Relaxed structures: Pnma Ca3AsN(100) on P42/mnm SnO2(110)

1 cell of Ca3AsN(100) on 3 of SnO2(110), with [001] along [1-10]; the film is strained by +1.2% and +0.3% in the plane and −0.2% along its normal. The learned potential PET-MAD placed the film on the substrate, for up to three pairs of terminations. DFT then relaxed up to 6 Å on each side of the interface, with the rest of the substrate held and the rest of the film rigid, and the same atoms of each slab alone.

The interface (14 As, 42 Ca, 14 N, 72 O and 36 Sn atoms), relaxed in r2SCAN+rVV10:
178
Lattice="0 6.7203 0 -9.6145 0 0 0 0 57.6" pbc="T T F"
O -6.411 0 7.234
O -3.206 0 7.234
O -0.001 0 7.234
O -8.012 2.111 8.408
O -4.807 2.111 8.408
O -1.602 2.111 8.408
O -8.013 4.6 8.405
O -4.808 4.6 8.405
O -1.603 4.6 8.405
Sn -8.012 6.716 8.4
Sn -4.808 6.716 8.4
Sn -1.603 6.716 8.4
Sn -6.411 3.356 8.67
Sn -3.206 3.356 8.67
Sn -0.001 3.356 8.67
O -9.613 6.716 9.847
O -6.408 6.716 9.847
O -3.203 6.716 9.847
O -6.41 3.359 10.663
O -3.205 3.359 10.663
O -0.001 3.359 10.663
O -8.012 1.313 11.941
O -4.807 1.313 11.941
O -1.602 1.313 11.941
O -8.012 5.403 11.942
O -4.807 5.403 11.942
O -1.603 5.403 11.942
Sn -6.41 6.718 11.894
Sn -3.205 6.718 11.894
Sn 0 6.718 11.894
Sn -8.012 3.358 11.983
Sn -4.808 3.358 11.983
Sn -1.603 3.358 11.983
O -6.41 3.36 13.24
O -3.205 3.36 13.24
O 0 3.36 13.24
O -6.41 0 13.988
O -3.205 0 13.988
O 0 0 13.988
Sn -8.012 0 15.294
Sn -4.807 0 15.294
Sn -1.602 0 15.294
O -8.012 2.054 15.294
O -4.807 2.054 15.294
O -1.602 2.054 15.294
Sn -6.41 3.36 15.294
Sn -3.205 3.36 15.294
Sn 0 3.36 15.294
O -8.012 4.666 15.294
O -4.807 4.666 15.294
O -1.602 4.666 15.294
O -6.41 0 16.6
O -3.205 0 16.6
O 0 0 16.6
O -6.41 3.36 17.348
O -3.205 3.36 17.348
O 0 3.36 17.348
Sn -6.41 0 18.654
Sn -3.205 0 18.654
Sn 0 0 18.654
O -8.012 1.306 18.654
O -4.807 1.306 18.654
O -1.602 1.306 18.654
Sn -8.012 3.36 18.654
Sn -4.807 3.36 18.654
Sn -1.602 3.36 18.654
O -8.012 5.414 18.654
O -4.807 5.414 18.654
O -1.602 5.414 18.654
O -6.41 3.36 19.96
O -3.205 3.36 19.96
O 0 3.36 19.96
O -6.41 0 20.708
O -3.205 0 20.708
O 0 0 20.708
Sn -8.012 0.002 21.927
Sn -4.752 0.002 22.049
Sn -1.657 0.002 22.049
O -4.803 2.058 22.047
O -1.606 2.058 22.047
Sn -6.401 3.366 21.997
Sn -3.204 3.372 22.034
Sn -0.008 3.366 21.997
O -8.012 4.67 22.045
O -4.808 4.67 22.011
O -1.601 4.671 22.011
O -8.012 2.058 22.063
O -9.604 6.715 23.28
O -6.419 6.715 23.281
O -3.204 6.694 23.42
O -6.368 3.409 24.06
O -3.204 3.436 24.121
O -0.04 3.409 24.06
Sn -6.407 0.095 25.239
Sn -0.001 0.095 25.238
Sn -8.011 3.454 25.301
Sn -4.805 3.369 25.445
Sn -1.602 3.37 25.445
O -4.818 1.319 25.549
O -1.589 1.32 25.548
O -8.011 1.36 25.467
O -8.011 5.534 25.512
O -4.913 5.471 25.762
O -1.493 5.471 25.763
Sn -3.203 0.054 26.058
O -9.505 3.392 26.678
O -6.516 3.394 26.679
O -3.204 3.42 26.759
Ca -5.742 4.991 28.082
Ca -0.655 4.991 28.083
Ca -8.003 2.67 28.583
As -3.199 6.587 28.761
Ca -3.199 3.085 29.057
As -8.005 6.406 29.427
N -5.604 3.208 29.476
N -0.795 3.209 29.478
Ca -5.537 1.147 30.477
Ca -0.859 1.149 30.476
Ca -5.891 4.457 31.304
Ca -0.507 4.458 31.305
Ca -8.005 0.109 32.575
N -5.586 6.543 32.557
N -0.81 6.543 32.558
As -3.198 3.23 32.66
Ca -3.198 6.313 32.685
As -8.006 3.188 32.949
Ca -5.427 1.702 34.073
Ca -0.967 1.701 34.073
Ca -5.774 5.062 34.484
Ca -0.622 5.063 34.487
Ca -8.004 2.942 35.919
N -5.604 3.174 35.947
N -0.794 3.174 35.949
As -3.202 6.544 35.86
Ca -3.197 3.403 35.975
As -8.007 6.525 36.029
Ca -5.43 1.29 37.411
Ca -0.968 1.287 37.411
Ca -0.623 4.649 37.824
Ca -5.777 4.65 37.82
As -3.203 3.163 39.198
Ca -8.006 0.043 39.258
Ca -3.198 6.303 39.31
N -5.604 6.536 39.284
N -0.799 6.534 39.285
As -8.011 3.184 39.367
Ca -5.427 1.702 40.748
Ca -0.967 1.701 40.749
Ca -5.774 5.062 41.159
Ca -0.622 5.063 41.163
As -3.202 6.544 42.535
Ca -8.004 2.942 42.594
N -5.604 3.174 42.623
N -0.794 3.174 42.625
Ca -3.197 3.403 42.65
As -8.007 6.525 42.704
Ca -5.43 1.29 44.087
Ca -0.968 1.287 44.087
Ca -0.623 4.649 44.499
Ca -5.777 4.65 44.495
As -3.203 3.191 45.816
Ca -3.199 6.314 45.941
N -5.597 6.521 45.938
N -0.804 6.521 45.938
Ca -8.006 6.709 45.944
As -8.008 3.215 45.988
Ca -5.473 1.778 47.282
Ca -0.926 1.778 47.283
Ca -5.703 5.161 47.947
Ca -0.696 5.161 47.949
As -8.008 0.042 49.127
As -3.2 6.695 49.059
N -5.577 3.069 49.234
N -0.827 3.069 49.235
Ca -8.008 3.23 49.172
Ca -3.2 3.479 49.244
Ca -5.569 1.194 50.408
Ca -0.838 1.194 50.41

The strained slab of Pnma Ca3AsN(100) alone (14 As, 42 Ca and 14 N atoms), relaxed in r2SCAN+rVV10:
70
Lattice="0 6.7203 0 -9.6145 0 0 0 0 35.84" pbc="T T F"
Ca -5.636 5.234 6.792
Ca -0.758 5.234 6.792
Ca -8.003 2.954 7.974
Ca -3.196 3.19 8.038
N -5.626 3.347 7.959
N -0.767 3.347 7.959
As -3.196 6.369 8.046
As -8.004 6.424 8.116
Ca -5.504 1.238 9.251
Ca -0.888 1.239 9.25
Ca -5.717 4.62 9.917
Ca -0.672 4.62 9.918
As -3.195 3.178 11.196
N -5.606 6.593 11.244
N -0.784 6.592 11.245
Ca -8.002 0.08 11.257
Ca -3.194 6.414 11.264
As -8.002 3.198 11.363
Ca -5.423 1.755 12.707
Ca -0.963 1.754 12.707
Ca -5.77 5.115 13.117
Ca -0.617 5.116 13.121
As -3.198 6.597 14.493
Ca -8 2.995 14.553
N -5.6 3.227 14.581
N -0.79 3.227 14.583
Ca -3.193 3.456 14.608
As -8.002 6.578 14.662
Ca -5.425 1.343 16.045
Ca -0.964 1.34 16.045
Ca -5.773 4.703 16.453
Ca -0.618 4.702 16.457
As -3.199 3.216 17.831
Ca -8.001 0.096 17.891
Ca -3.194 6.356 17.944
N -5.6 6.589 17.918
N -0.794 6.587 17.919
As -8.007 3.237 18
Ca -5.423 1.755 19.382
Ca -0.963 1.754 19.382
Ca -5.77 5.115 19.793
Ca -0.617 5.116 19.796
Ca -8 2.995 21.228
As -3.198 6.597 21.169
N -5.6 3.227 21.256
N -0.79 3.227 21.258
Ca -3.193 3.456 21.284
As -8.002 6.578 21.338
Ca -5.425 1.343 22.721
Ca -0.964 1.34 22.721
Ca -5.773 4.703 23.129
Ca -0.618 4.702 23.133
As -3.199 3.244 24.449
Ca -8.002 0.041 24.577
As -8.004 3.268 24.621
Ca -3.195 6.367 24.575
N -5.592 6.574 24.572
N -0.799 6.574 24.572
Ca -5.469 1.831 25.915
Ca -0.922 1.831 25.916
Ca -5.699 5.214 26.581
Ca -0.692 5.214 26.583
As -3.196 0.027 27.692
As -8.004 0.095 27.761
Ca -8.004 3.283 27.805
N -5.573 3.122 27.867
N -0.822 3.122 27.869
Ca -3.196 3.533 27.878
Ca -5.565 1.247 29.041
Ca -0.834 1.247 29.044

The interface (14 As, 42 Ca, 14 N, 72 O and 36 Sn atoms), relaxed in r2SCAN+rVV10:
178
Lattice="0 6.7203 0 -9.6145 0 0 0 0 57.6" pbc="T T F"
O -6.411 0 7.167
O -3.206 0 7.167
O -0.001 0 7.167
O -8.012 2.111 8.34
O -4.807 2.111 8.34
O -1.602 2.111 8.34
O -8.013 4.6 8.338
O -4.808 4.6 8.338
O -1.603 4.6 8.338
Sn -8.012 6.716 8.332
Sn -4.808 6.716 8.332
Sn -1.603 6.716 8.332
Sn -6.411 3.356 8.603
Sn -3.206 3.356 8.603
Sn -0.001 3.356 8.603
O -9.613 6.716 9.78
O -6.408 6.716 9.78
O -3.203 6.716 9.78
O -6.41 3.359 10.596
O -3.205 3.359 10.596
O -0.001 3.359 10.596
Sn -6.41 6.718 11.826
Sn -3.205 6.718 11.826
Sn 0 6.718 11.826
O -8.012 1.313 11.873
O -4.807 1.313 11.873
O -1.602 1.313 11.873
Sn -8.012 3.358 11.916
Sn -4.808 3.358 11.916
Sn -1.603 3.358 11.916
O -8.012 5.403 11.874
O -4.807 5.403 11.874
O -1.603 5.403 11.874
O -6.41 3.36 13.172
O -3.205 3.36 13.172
O 0 3.36 13.172
O -6.41 0 13.92
O -3.205 0 13.92
O 0 0 13.92
Sn -8.012 0 15.226
Sn -4.807 0 15.226
Sn -1.602 0 15.226
O -8.012 2.054 15.226
O -4.807 2.054 15.226
O -1.602 2.054 15.226
Sn -6.41 3.36 15.226
Sn -3.205 3.36 15.226
Sn 0 3.36 15.226
O -8.012 4.666 15.226
O -4.807 4.666 15.226
O -1.602 4.666 15.226
O -6.41 0 16.532
O -3.205 0 16.532
O 0 0 16.532
O -6.41 3.36 17.28
O -3.205 3.36 17.28
O 0 3.36 17.28
Sn -6.41 0 18.587
Sn -3.205 0 18.587
Sn 0 0 18.587
O -8.012 1.306 18.587
O -4.807 1.306 18.587
O -1.602 1.306 18.587
Sn -8.012 3.36 18.587
Sn -4.807 3.36 18.587
Sn -1.602 3.36 18.587
O -8.012 5.414 18.587
O -4.807 5.414 18.587
O -1.602 5.414 18.587
O -6.41 3.36 19.893
O -3.205 3.36 19.893
O 0 3.36 19.893
O -6.41 0 20.641
O -3.205 0 20.641
O 0 0 20.641
Sn -4.807 0.001 21.849
Sn -6.415 3.364 21.936
Sn -3.198 3.361 21.94
Sn -8.064 0.001 21.977
Sn -1.551 0.002 21.975
O -8.014 2.054 21.974
O -4.807 2.055 21.982
O -1.599 2.053 21.962
Sn -0.001 3.362 21.974
O -8.017 4.67 21.959
O -4.804 4.669 21.975
O -1.6 4.67 21.966
O -6.397 0.006 23.192
O -3.215 6.71 23.192
O -0.002 0 23.378
O -3.169 3.344 24.007
O -6.437 3.402 23.999
O -0.003 3.371 24.059
Sn -3.212 0.056 25.143
Sn -6.395 6.676 25.143
Sn -4.805 3.367 25.273
O -4.822 1.281 25.376
Sn -1.609 3.333 25.405
Sn -8.002 3.406 25.383
O -4.784 5.454 25.397
O -1.639 1.288 25.474
O -7.973 5.45 25.48
O -7.914 1.296 25.6
O -1.704 5.44 25.638
Sn -0.001 0.008 25.853
O -6.314 3.277 26.631
O -3.305 3.444 26.648
O -9.602 3.366 26.683
Ca -7.163 1.514 27.911
Ca -2.531 5.233 27.968
As -0.014 0.018 28.631
Ca -4.786 3.305 28.683
Ca -9.585 3.495 28.986
As -4.835 0.056 29.318
N -7.215 3.23 29.377
N -2.389 3.535 29.424
Ca -2.325 1.426 30.373
Ca -7.048 5.161 30.654
Ca -7.092 1.886 31.076
Ca -2.614 4.691 31.285
N -7.225 0.041 32.545
N -2.378 0.026 32.52
Ca -4.774 0.19 32.531
As -9.604 3.418 32.577
Ca -9.608 6.521 32.648
As -4.893 3.414 32.782
Ca -7.389 1.9 34.029
Ca -2.235 1.9 34.029
Ca -7.043 5.261 34.443
Ca -2.582 5.26 34.439
As -0.009 0.022 35.815
Ca -4.812 3.14 35.874
N -7.216 3.372 35.905
N -2.412 3.372 35.903
Ca -0.005 3.601 35.931
As -4.814 0.003 35.984
Ca -7.39 1.485 37.367
Ca -2.237 1.488 37.367
Ca -7.045 4.847 37.779
Ca -2.585 4.848 37.775
N -7.221 0.012 39.241
N -2.412 0.014 39.239
Ca -4.813 0.241 39.213
As -0.011 3.362 39.153
As -4.819 3.382 39.322
Ca -0.006 6.501 39.266
Ca -7.389 1.9 40.704
Ca -2.235 1.9 40.704
Ca -7.043 5.261 41.118
Ca -2.582 5.26 41.115
As -0.009 0.022 42.491
Ca -4.812 3.14 42.55
N -7.216 3.372 42.58
N -2.412 3.372 42.578
Ca -0.005 3.601 42.606
As -4.814 0.003 42.66
Ca -7.39 1.485 44.043
Ca -2.237 1.488 44.043
Ca -7.045 4.847 44.455
Ca -2.585 4.848 44.451
N -7.226 0.019 45.872
Ca -4.815 0.239 45.89
As -9.562 3.349 45.851
Ca -0.016 6.534 45.926
N -2.413 6.701 45.887
As -4.81 3.377 45.971
Ca -2.287 1.911 47.259
Ca -7.057 5.021 47.458
Ca -7.342 1.663 47.675
Ca -2.555 5.229 47.891
As -0.021 0.02 49.045
As -4.879 0.086 49.073
N -2.42 3.127 49.234
Ca -0.012 3.494 49.222
Ca -4.861 3.237 49.255
N -7.236 3.694 49.312
Ca -2.396 1.226 50.37
Ca -7.227 5.601 50.462

The strained slab of Pnma Ca3AsN(100) alone (14 As, 42 Ca and 14 N atoms), relaxed in r2SCAN+rVV10:
70
Lattice="0 6.7203 0 -9.6145 0 0 0 0 35.84" pbc="T T F"
Ca -7.214 1.118 6.693
Ca -2.43 5.549 6.792
N -7.203 3.043 7.831
Ca -4.809 3.265 7.931
Ca -9.579 3.493 7.901
N -2.404 3.627 7.913
As -4.81 0.007 8.096
As -9.566 6.662 8.067
Ca -2.283 1.512 9.277
Ca -7.113 5.085 9.494
Ca -7.351 1.73 9.692
Ca -2.511 4.825 9.897
Ca -4.803 0.2 11.229
As -0.005 3.362 11.169
N -7.212 0.005 11.269
N -2.41 0.038 11.255
As -4.87 3.389 11.284
Ca -0.003 6.52 11.273
Ca -7.389 1.899 12.712
Ca -2.235 1.9 12.712
Ca -7.043 5.261 13.126
Ca -2.581 5.26 13.123
As -0.009 0.021 14.499
Ca -4.812 3.14 14.558
N -7.216 3.372 14.588
N -2.412 3.372 14.586
Ca -0.005 3.601 14.614
As -4.814 0.003 14.668
Ca -7.39 1.485 16.05
Ca -2.237 1.487 16.05
Ca -7.045 4.846 16.463
Ca -2.585 4.848 16.459
As -0.01 3.361 17.837
N -7.22 0.011 17.924
N -2.412 0.013 17.923
Ca -4.813 0.241 17.896
Ca -0.005 6.501 17.949
As -4.819 3.381 18.005
Ca -7.389 1.899 19.388
Ca -2.235 1.9 19.387
Ca -7.043 5.261 19.801
Ca -2.581 5.26 19.798
As -0.009 0.021 21.174
Ca -4.812 3.14 21.233
As -4.814 0.003 21.343
N -7.216 3.372 21.264
N -2.412 3.372 21.262
Ca -0.005 3.601 21.289
Ca -7.39 1.485 22.726
Ca -2.237 1.487 22.726
Ca -7.045 4.846 23.138
Ca -2.585 4.848 23.134
As -9.562 3.349 24.535
N -7.226 0.018 24.555
Ca -4.814 0.238 24.573
Ca -0.016 6.534 24.609
N -2.413 6.701 24.571
As -4.809 3.377 24.654
Ca -2.286 1.911 25.942
Ca -7.057 5.02 26.141
Ca -7.342 1.662 26.359
Ca -2.554 5.228 26.575
As -0.021 0.02 27.729
As -4.878 0.086 27.756
N -2.42 3.127 27.917
Ca -4.86 3.236 27.938
Ca -0.012 3.493 27.905
N -7.236 3.693 27.995
Ca -2.395 1.225 29.053
Ca -7.227 5.6 29.145
